Relaxed surfaces of CaZr2Ir2 (I4/mmm)

Miller indices refer to the conventional cell with roughly a = 3.4 Å, c = 17.8 Å. A slab's termination, or an adsorbate's site, needn't be the most stable one. Unless it was free, the lattice is the bulk crystal's, which may come from another functional.

A (001) slab (2 Ca, 4 Ir and 4 Zr atoms), relaxed in RPBE:
10
Lattice="4.8711 0 0 0 4.8711 0 0 0 23.805" pbc="T T F"
Ca 0 0 7.68
Ir 2.436 0 9.677
Ir 0 2.436 9.657
Zr 2.436 2.436 10.742
Zr 0 0 10.88
Zr 0 2.436 12.925
Zr 2.436 0 13.063
Ir 0 0 14.148
Ir 2.436 2.436 14.128
Ca 0 2.436 16.125

A (001) slab with H added as an adsorbate (4 Ca, 1 H, 8 Ir and 8 Zr atoms), relaxed in RPBE with the first 10 atoms held:
21
Lattice="4.8711 4.8711 0 -4.8711 4.8711 0 0 0 23.805" pbc="T T F"
Ca 0 0 6.43
Ca 0 4.871 6.43
Ir 0 2.436 8.407
Ir -2.436 4.871 8.427
Ir 2.436 4.871 8.427
Ir 0 7.307 8.407
Zr -2.436 2.436 9.492
Zr 2.436 2.436 9.492
Zr 0 0 9.63
Zr 0 4.871 9.63
Zr 0 2.419 11.675
Zr 0 7.323 11.675
Zr -2.454 4.871 11.82
Zr 2.454 4.871 11.82
Ir -2.436 2.436 12.846
Ir 2.436 2.436 12.846
Ir 0 4.871 12.868
Ir 0 0 13.004
H 0 0 14.708
Ca 0 2.524 14.867
Ca 0 7.218 14.867

A (001) slab with H added as an adsorbate (4 Ca, 1 H, 8 Ir and 8 Zr atoms), relaxed in RPBE with the first 10 atoms held:
21
Lattice="4.8711 4.8711 0 -4.8711 4.8711 0 0 0 23.805" pbc="T T F"
Ca 0 0 6.43
Ca 0 4.871 6.43
Ir 0 2.436 8.407
Ir -2.436 4.871 8.427
Ir 2.436 4.871 8.427
Ir 0 7.307 8.407
Zr -2.436 2.436 9.492
Zr 2.436 2.436 9.492
Zr 0 0 9.63
Zr 0 4.871 9.63
Zr -0.017 2.435 11.675
Zr 0.02 7.306 11.674
Zr -2.436 4.848 11.811
Zr 2.435 4.893 11.81
Ir -2.434 7.307 12.824
Ir 0 4.87 12.872
Ir 4.869 4.87 12.873
Ir -2.433 2.434 12.993
H 2.437 7.301 14.686
Ca 0.114 2.434 14.866
Ca -0.109 7.307 14.865
